Relaxed structures from a DFT study of F2 adsorbed on Ru(0001), with a full layer of H in fcc hollows

They can include metastable forms and reference structures, such as a clean host or a free molecule. Learned potentials proposed many of the starting structures, and made any amorphous part.

A slab (F2H16Ru64), relaxed in r2SCAN+rVV10 with the first 32 atoms held:
82
Lattice="10.788 0 0 -5.394 9.3427 0 0 0 24" pbc="T T F"
Ru 0 1.557 5
Ru 2.697 1.557 5
Ru 5.394 1.557 5
Ru 8.091 1.557 5
Ru -1.349 3.893 5
Ru 1.349 3.893 5
Ru 4.045 3.893 5
Ru 6.743 3.893 5
Ru -2.697 6.229 5
Ru 0 6.229 5
Ru 2.697 6.229 5
Ru 5.394 6.229 5
Ru -4.045 8.564 5
Ru -1.349 8.564 5
Ru 1.349 8.564 5
Ru 4.045 8.564 5
Ru 1.349 0.779 7.126
Ru 4.045 0.779 7.126
Ru 6.743 0.779 7.126
Ru 9.44 0.779 7.126
Ru 0 3.114 7.126
Ru 2.697 3.114 7.126
Ru 5.394 3.114 7.126
Ru 8.091 3.114 7.126
Ru -1.349 5.45 7.126
Ru 1.349 5.45 7.126
Ru 4.045 5.45 7.126
Ru 6.743 5.45 7.126
Ru -2.697 7.786 7.126
Ru 0 7.786 7.126
Ru 2.697 7.786 7.126
Ru 5.394 7.786 7.126
Ru 2.706 1.547 9.236
Ru 5.401 1.548 9.217
Ru 0.008 1.557 9.232
Ru 8.09 1.56 9.217
Ru 1.351 3.903 9.237
Ru 4.048 3.891 9.232
Ru 6.751 3.893 9.246
Ru -2.692 6.225 9.247
Ru 0 6.216 9.225
Ru 2.699 6.231 9.217
Ru 5.4 6.226 9.244
Ru -1.355 8.567 9.226
Ru 1.374 8.575 9.214
Ru 4.052 8.56 9.216
Ru -1.342 3.897 9.26
Ru -4.034 8.562 9.26
Ru 1.357 0.795 11.338
Ru 4.046 0.796 11.33
Ru 6.765 0.827 11.322
Ru 9.435 0.775 11.326
Ru 0.021 3.106 11.335
Ru 2.694 3.109 11.336
Ru 5.388 3.099 11.339
Ru 8.098 3.1 11.335
Ru 1.364 5.438 11.327
Ru 4.036 5.446 11.336
Ru 6.716 5.433 11.328
Ru 0.023 7.798 11.305
Ru 2.753 7.78 11.316
Ru 5.382 7.79 11.333
Ru -1.374 5.502 11.413
Ru -2.649 7.733 11.418
H 1.328 7.03 12.308
H 0.003 9.308 12.312
H 2.736 0.002 12.356
H 8.094 0 12.365
H 10.767 0.001 12.354
H 1.362 2.338 12.387
H 4.057 2.303 12.374
H 9.441 2.317 12.359
H 6.745 2.385 12.404
H -2.345 4.389 12.425
H 4.998 4.434 12.424
H 0.02 4.7 12.352
H 2.679 4.692 12.369
H 4.081 6.978 12.405
H -4.096 7.483 12.417
H -0.085 7.729 12.897
F -1.924 6.665 13.089
F 6.645 5.414 13.287

A slab (F2H16Ru64), relaxed in r2SCAN+rVV10 with the first 32 atoms held:
82
Lattice="10.788 0 0 -5.394 9.3427 0 0 0 24" pbc="T T F"
Ru 0 1.557 5
Ru 2.697 1.557 5
Ru 5.394 1.557 5
Ru 8.091 1.557 5
Ru -1.349 3.893 5
Ru 1.349 3.893 5
Ru 4.045 3.893 5
Ru 6.743 3.893 5
Ru -2.697 6.229 5
Ru 0 6.229 5
Ru 2.697 6.229 5
Ru 5.394 6.229 5
Ru -4.045 8.564 5
Ru -1.349 8.564 5
Ru 1.349 8.564 5
Ru 4.045 8.564 5
Ru 1.349 0.779 7.126
Ru 4.045 0.779 7.126
Ru 6.743 0.779 7.126
Ru 9.44 0.779 7.126
Ru 0 3.114 7.126
Ru 2.697 3.114 7.126
Ru 5.394 3.114 7.126
Ru 8.091 3.114 7.126
Ru -1.349 5.45 7.126
Ru 1.349 5.45 7.126
Ru 4.045 5.45 7.126
Ru 6.743 5.45 7.126
Ru -2.697 7.786 7.126
Ru 0 7.786 7.126
Ru 2.697 7.786 7.126
Ru 5.394 7.786 7.126
Ru 0.01 1.556 9.219
Ru 2.705 1.554 9.232
Ru 5.395 1.554 9.222
Ru 8.095 1.552 9.234
Ru -1.341 3.891 9.226
Ru 1.355 3.891 9.223
Ru 4.047 3.897 9.243
Ru 6.744 3.891 9.234
Ru -2.691 6.232 9.218
Ru 0.007 6.23 9.222
Ru -4.05 8.56 9.219
Ru -1.342 8.569 9.23
Ru 1.354 8.557 9.24
Ru 2.707 6.23 9.271
Ru 5.397 6.22 9.251
Ru 4.045 8.561 9.251
Ru 1.347 0.77 11.331
Ru 4.06 0.78 11.327
Ru 6.751 0.775 11.341
Ru 9.446 0.786 11.346
Ru 0 3.103 11.327
Ru 2.692 3.124 11.341
Ru 5.4 3.123 11.339
Ru 8.106 3.118 11.323
Ru -1.351 5.448 11.323
Ru 1.329 5.432 11.345
Ru 6.753 5.437 11.341
Ru -2.707 7.787 11.325
Ru 0.017 7.771 11.338
Ru 5.464 7.818 11.32
Ru 4.063 5.407 11.382
Ru 2.666 7.813 11.382
H 4.132 7.071 12.149
H 6.713 2.312 12.347
H -1.357 7.024 12.347
H 2.712 0.003 12.359
H 8.108 0.433 12.435
H -1.315 2.335 12.368
H 1.361 2.315 12.358
H 4.047 2.38 12.378
H 2.374 4.509 12.429
H 5.786 4.46 12.447
H -2.671 4.69 12.366
H -0.011 4.662 12.357
H 1.027 6.79 12.435
H 6.719 6.97 12.396
H 0.039 9.315 12.385
H 5.362 9.328 12.399
F 4.088 5.337 13.353
F 2.595 7.872 13.354

A slab (F2H16Ru64), relaxed in rev-vdW-DF2 with the first 32 atoms held:
82
Lattice="10.8452 0 0 -5.4226 9.3922 0 0 0 24.1272" pbc="T T F"
Ru 0 1.565 5.027
Ru 2.711 1.565 5.027
Ru 5.423 1.565 5.027
Ru 8.134 1.565 5.027
Ru -1.356 3.914 5.027
Ru 1.356 3.914 5.027
Ru 4.066 3.914 5.027
Ru 6.779 3.914 5.027
Ru -2.711 6.262 5.027
Ru 0 6.262 5.027
Ru 2.711 6.262 5.027
Ru 5.423 6.262 5.027
Ru -4.066 8.609 5.027
Ru -1.356 8.609 5.027
Ru 1.356 8.609 5.027
Ru 4.066 8.609 5.027
Ru 1.356 0.783 7.164
Ru 4.066 0.783 7.164
Ru 6.779 0.783 7.164
Ru 9.49 0.783 7.164
Ru 0 3.131 7.164
Ru 2.711 3.131 7.164
Ru 5.423 3.131 7.164
Ru 8.134 3.131 7.164
Ru -1.356 5.479 7.164
Ru 1.356 5.479 7.164
Ru 4.066 5.479 7.164
Ru 6.779 5.479 7.164
Ru -2.711 7.827 7.164
Ru 0 7.827 7.164
Ru 2.711 7.827 7.164
Ru 5.423 7.827 7.164
Ru 0.002 1.562 9.28
Ru 2.718 1.563 9.28
Ru 5.426 1.564 9.277
Ru 8.138 1.562 9.276
Ru -1.351 3.909 9.28
Ru 1.36 3.912 9.279
Ru 4.072 3.908 9.278
Ru 6.781 3.92 9.317
Ru -2.704 6.258 9.269
Ru 0.006 6.26 9.28
Ru 2.715 6.262 9.279
Ru 5.424 6.256 9.267
Ru -4.061 8.611 9.269
Ru -1.359 8.604 9.316
Ru 1.36 8.606 9.277
Ru 4.076 8.604 9.316
Ru 1.362 0.794 11.389
Ru 4.071 0.79 11.403
Ru 6.785 0.779 11.389
Ru 9.493 0.787 11.405
Ru 0 3.126 11.396
Ru 2.723 3.124 11.397
Ru 5.417 3.121 11.405
Ru 8.15 3.12 11.403
Ru -1.344 5.472 11.388
Ru 1.358 5.48 11.395
Ru 4.066 5.471 11.39
Ru 6.782 5.491 11.373
Ru -2.732 7.813 11.381
Ru 0.017 7.818 11.403
Ru 2.708 7.821 11.406
Ru 5.453 7.811 11.375
H 0 0.028 12.414
H 2.721 0.031 12.418
H 1.364 2.35 12.437
H 6.786 2.354 12.438
H -2.678 4.68 12.422
H 0.006 4.694 12.437
H 2.72 4.691 12.433
H 5.396 4.684 12.427
H -1.326 7.026 12.419
H 4.051 7.022 12.42
H -0.003 9.381 12.437
H 2.725 9.384 12.445
H -1.341 2.346 12.461
H 4.068 2.346 12.463
H 1.363 7.033 12.46
F -4.043 7.091 13.118
H -4.072 8.215 14.345
F -4.091 8.999 14.882

A slab (F2H16Ru64), relaxed in vdW-DF2 with the first 32 atoms held:
82
Lattice="11.1785 0 0 -5.5893 9.6809 0 0 0 24.8688" pbc="T T F"
Ru 0 1.613 5.181
Ru 2.795 1.613 5.181
Ru 5.589 1.613 5.181
Ru 8.384 1.613 5.181
Ru -1.398 4.034 5.181
Ru 1.398 4.034 5.181
Ru 4.191 4.034 5.181
Ru 6.987 4.034 5.181
Ru -2.795 6.455 5.181
Ru 0 6.455 5.181
Ru 2.795 6.455 5.181
Ru 5.589 6.455 5.181
Ru -4.191 8.874 5.181
Ru -1.398 8.874 5.181
Ru 1.398 8.874 5.181
Ru 4.191 8.874 5.181
Ru 1.398 0.807 7.384
Ru 4.191 0.807 7.384
Ru 6.987 0.807 7.384
Ru 9.782 0.807 7.384
Ru 0 3.227 7.384
Ru 2.795 3.227 7.384
Ru 5.589 3.227 7.384
Ru 8.384 3.227 7.384
Ru -1.398 5.647 7.384
Ru 1.398 5.647 7.384
Ru 4.191 5.647 7.384
Ru 6.987 5.647 7.384
Ru -2.795 8.068 7.384
Ru 0 8.068 7.384
Ru 2.795 8.068 7.384
Ru 5.589 8.068 7.384
Ru 5.591 6.448 9.549
Ru 0.002 1.61 9.565
Ru 2.802 1.611 9.565
Ru 5.592 1.612 9.561
Ru 8.39 1.61 9.559
Ru -1.392 4.029 9.565
Ru 1.402 4.032 9.566
Ru 4.198 4.027 9.564
Ru 6.989 4.042 9.607
Ru -2.786 6.45 9.551
Ru 0.006 6.452 9.565
Ru 2.799 6.454 9.564
Ru -4.185 8.876 9.55
Ru -1.401 8.868 9.606
Ru 1.403 8.87 9.561
Ru 4.202 8.868 9.607
Ru 1.403 0.823 11.737
Ru 6.992 0.804 11.737
Ru -0.003 3.221 11.748
Ru 2.809 3.218 11.749
Ru -1.384 5.639 11.737
Ru 4.188 5.638 11.739
Ru 1.4 5.652 11.747
Ru 6.989 5.661 11.72
Ru 5.625 8.048 11.724
Ru -2.818 8.053 11.729
Ru 4.197 0.819 11.755
Ru 9.783 0.817 11.757
Ru 5.58 3.215 11.757
Ru 8.404 3.213 11.755
Ru 0.023 8.057 11.755
Ru 2.785 8.059 11.758
H -0.011 0.021 12.73
H 2.808 0.026 12.737
H -2.773 4.824 12.743
H 5.568 4.826 12.749
H 4.176 7.25 12.74
H -1.374 7.254 12.739
H -1.385 2.421 12.798
H 1.403 2.426 12.765
H 4.19 2.421 12.8
H 6.992 2.429 12.763
H 0.003 4.839 12.765
H 2.8 4.837 12.761
H 1.402 7.25 12.798
H -0.006 9.67 12.762
H 2.806 9.674 12.769
F -4.177 7.32 13.509
H -4.222 8.472 14.762
F -4.253 9.263 15.287

A slab (F2H16Ru64), relaxed in RPBE with the first 32 atoms held:
82
Lattice="10.939 0 0 -5.4695 9.4735 0 0 0 24.336" pbc="T T F"
Ru 0 1.579 5.07
Ru 2.735 1.579 5.07
Ru 5.47 1.579 5.07
Ru 8.204 1.579 5.07
Ru -1.368 3.947 5.07
Ru 1.368 3.947 5.07
Ru 4.102 3.947 5.07
Ru 6.837 3.947 5.07
Ru -2.735 6.316 5.07
Ru 0 6.316 5.07
Ru 2.735 6.316 5.07
Ru 5.469 6.316 5.07
Ru -4.102 8.684 5.07
Ru -1.368 8.684 5.07
Ru 1.368 8.684 5.07
Ru 4.102 8.684 5.07
Ru 1.368 0.79 7.226
Ru 4.102 0.79 7.226
Ru 6.837 0.79 7.226
Ru 9.572 0.79 7.226
Ru 0 3.158 7.226
Ru 2.735 3.158 7.226
Ru 5.469 3.158 7.226
Ru 8.204 3.158 7.226
Ru -1.368 5.526 7.226
Ru 1.368 5.526 7.226
Ru 4.102 5.526 7.226
Ru 6.837 5.526 7.226
Ru -2.735 7.895 7.226
Ru 0 7.895 7.226
Ru 2.735 7.895 7.226
Ru 5.47 7.895 7.226
Ru -2.728 6.312 9.348
Ru 5.471 6.31 9.347
Ru -4.096 8.685 9.347
Ru 0.002 1.576 9.357
Ru 2.742 1.577 9.356
Ru 5.472 1.578 9.356
Ru 8.209 1.577 9.354
Ru -1.363 3.943 9.358
Ru 1.371 3.945 9.357
Ru 4.107 3.942 9.356
Ru 6.839 3.954 9.396
Ru 0.005 6.314 9.358
Ru 2.738 6.316 9.357
Ru -1.372 8.679 9.396
Ru 1.372 8.682 9.354
Ru 4.111 8.679 9.396
Ru 1.372 0.799 11.486
Ru 4.106 0.8 11.502
Ru 6.842 0.786 11.487
Ru 9.574 0.796 11.504
Ru 5.462 3.149 11.502
Ru 8.22 3.148 11.5
Ru -0.001 3.155 11.493
Ru 2.747 3.151 11.495
Ru -1.352 5.518 11.484
Ru 1.37 5.529 11.493
Ru 4.097 5.518 11.486
Ru 6.84 5.548 11.477
Ru -2.753 7.881 11.478
Ru 0.017 7.886 11.5
Ru 2.73 7.89 11.504
Ru 5.495 7.881 11.47
H 0.008 0.029 12.498
H 2.734 0.03 12.5
H -1.354 2.369 12.541
H 1.374 2.366 12.514
H 4.102 2.369 12.543
H 6.843 2.377 12.517
H -2.704 4.717 12.496
H 0.006 4.734 12.519
H 2.741 4.732 12.514
H 5.443 4.722 12.501
H -1.335 7.089 12.496
H 1.374 7.094 12.541
H 4.081 7.084 12.498
H -0.004 9.464 12.517
H 2.746 9.467 12.524
F -4.07 7.09 13.237
H -3.784 7.155 14.968
F -3.588 7.205 15.889
